Relaxed structures: Fm-3m Pd(100) on Pmc21 AlInN2(100) [wurtzite (11-20)]

4 cells of Pd(100) on 1 of AlInN2(100), with [01-1] along [001]; the film is strained by +4.5% and −2.6% in the plane and −1.4% along its normal. The learned potential PET-MAD placed the film on the substrate, for up to three pairs of terminations. DFT then relaxed up to 6 Å on each side of the interface, with the rest of the substrate held and the rest of the film rigid, and the same atoms of each slab alone.

The interface (Al12In12N24Pd24), relaxed in r2SCAN+rVV10:
72
Lattice="5.3682 0 0 0 5.7621 0 0 0 43.2" pbc="T T F"
In 2.756 0.914 6.903
N 4.811 1.071 6.861
N 2.125 4.695 6.863
In 0.07 4.851 6.9
Al 5.357 1.951 8.422
N 1.869 2.113 8.406
N 4.555 3.653 8.406
Al 2.674 3.813 8.422
In 2.675 1.01 10.085
N 4.859 1.095 10.089
N 2.175 4.669 10.09
In 5.359 4.753 10.086
Al 0.011 1.957 11.721
N 1.888 2.109 11.721
N 4.572 3.653 11.721
Al 2.695 3.805 11.721
In 2.688 1.014 13.365
N 4.87 1.093 13.365
In 0.004 4.748 13.365
N 2.185 4.669 13.365
Al 0.011 1.957 15.01
N 1.888 2.109 15.01
N 4.572 3.653 15.01
Al 2.695 3.805 15.01
In 2.688 1.014 16.654
N 4.87 1.093 16.654
In 0.004 4.748 16.654
N 2.185 4.669 16.654
Al 0.011 1.957 18.297
N 1.888 2.109 18.297
N 4.572 3.653 18.297
Al 2.695 3.805 18.297
In 2.688 1.014 19.942
N 4.87 1.093 19.942
In 0.004 4.748 19.942
N 2.185 4.669 19.942
Al 0.011 1.97 21.564
N 1.894 2.091 21.605
N 4.579 3.671 21.605
Al 2.696 3.792 21.564
N 4.826 1.091 23.17
N 2.142 4.67 23.17
In 2.672 0.977 23.28
In 5.357 4.784 23.28
Al 5.324 2.004 24.735
Al 2.64 3.756 24.734
N 1.789 2.119 24.823
N 4.473 3.641 24.823
Pd 1.681 1.349 26.749
Pd 4.365 4.407 26.75
Pd 4.341 1.396 26.883
Pd 1.657 4.36 26.884
Pd 0.323 0.014 28.781
Pd 0.315 2.879 28.754
Pd 3 2.876 28.754
Pd 3.007 5.741 28.781
Pd 1.658 1.443 30.695
Pd 4.338 1.44 30.681
Pd 1.654 4.315 30.681
Pd 4.342 4.312 30.695
Pd 0.311 2.877 32.591
Pd 2.995 2.877 32.591
Pd 0.311 5.759 32.591
Pd 2.995 5.759 32.591
Pd 1.653 1.438 34.493
Pd 4.337 1.438 34.493
Pd 1.653 4.319 34.493
Pd 4.337 4.319 34.493
Pd 0.312 2.879 36.382
Pd 2.996 2.879 36.382
Pd 0.312 5.76 36.382
Pd 2.996 5.76 36.382

The strained slab of Fm-3m Pd(100) alone (Pd24), relaxed in r2SCAN+rVV10:
24
Lattice="5.3682 0 0 0 5.7621 0 0 0 23.04" pbc="T T F"
Pd 1.635 1.437 6.779
Pd 4.319 1.436 6.778
Pd 1.634 4.321 6.778
Pd 4.318 4.32 6.78
Pd 0.29 2.877 8.668
Pd 2.974 2.877 8.668
Pd 0.29 5.758 8.67
Pd 2.974 5.759 8.67
Pd 1.631 1.436 10.57
Pd 4.316 1.437 10.571
Pd 1.631 4.316 10.571
Pd 4.315 4.317 10.57
Pd 0.289 2.874 12.472
Pd 2.973 2.874 12.472
Pd 0.289 5.756 12.472
Pd 2.973 5.756 12.472
Pd 1.631 1.435 14.373
Pd 4.315 1.435 14.373
Pd 1.631 4.316 14.373
Pd 4.315 4.316 14.373
Pd 0.29 2.876 16.262
Pd 2.974 2.876 16.262
Pd 0.29 5.757 16.262
Pd 2.974 5.757 16.262

The interface (Al12In12N24Pd24), relaxed in r2SCAN+rVV10:
72
Lattice="5.3682 0 0 0 5.7621 0 0 0 43.2" pbc="T T F"
N 1.823 2.096 6.667
N 4.508 3.668 6.665
Al 0.074 2.176 6.98
Al 2.759 3.588 6.981
In 2.658 0.976 8.251
In 5.342 4.79 8.252
N 4.833 1.093 8.373
N 2.15 4.671 8.374
Al 0.015 1.969 10.009
N 1.902 2.084 9.961
N 4.587 3.679 9.96
Al 2.7 3.794 10.009
In 2.688 1.014 11.622
N 4.87 1.093 11.622
In 0.004 4.748 11.622
N 2.185 4.669 11.622
Al 0.011 1.957 13.266
N 1.888 2.109 13.266
N 4.572 3.653 13.266
Al 2.695 3.805 13.266
In 2.688 1.014 14.91
N 4.87 1.093 14.91
In 0.004 4.748 14.91
N 2.185 4.669 14.91
Al 0.011 1.957 16.554
N 1.888 2.109 16.554
N 4.572 3.653 16.554
Al 2.695 3.805 16.554
In 2.688 1.014 18.198
N 4.87 1.093 18.198
In 0.004 4.748 18.198
N 2.185 4.669 18.198
Al 0.011 1.957 19.842
N 1.888 2.109 19.842
N 4.572 3.653 19.842
Al 2.695 3.805 19.842
In 2.686 1.007 21.487
N 4.863 1.091 21.473
N 2.179 4.669 21.474
In 0.002 4.753 21.489
Al 0.004 1.964 23.115
N 1.874 2.111 23.128
N 4.559 3.647 23.129
Al 2.689 3.793 23.115
N 4.806 1.047 24.653
N 2.122 4.706 24.655
In 2.66 1.018 24.763
In 5.345 4.738 24.767
Pd 4.71 1.466 26.735
Pd 2.028 4.236 26.728
Pd 1.963 1.448 27.17
Pd 4.649 4.235 27.163
Pd 0.648 5.715 28.927
Pd 3.334 5.73 28.926
Pd 3.335 2.831 28.955
Pd 0.651 2.858 28.955
Pd 1.992 1.397 30.847
Pd 4.676 4.287 30.848
Pd 4.679 1.397 30.867
Pd 1.995 4.288 30.868
Pd 0.65 2.842 32.764
Pd 3.334 2.842 32.764
Pd 0.65 5.723 32.764
Pd 3.334 5.723 32.764
Pd 1.992 1.402 34.665
Pd 4.676 1.402 34.665
Pd 1.992 4.283 34.665
Pd 4.676 4.283 34.665
Pd 0.651 2.843 36.554
Pd 3.335 2.843 36.554
Pd 0.651 5.724 36.554
Pd 3.335 5.724 36.554
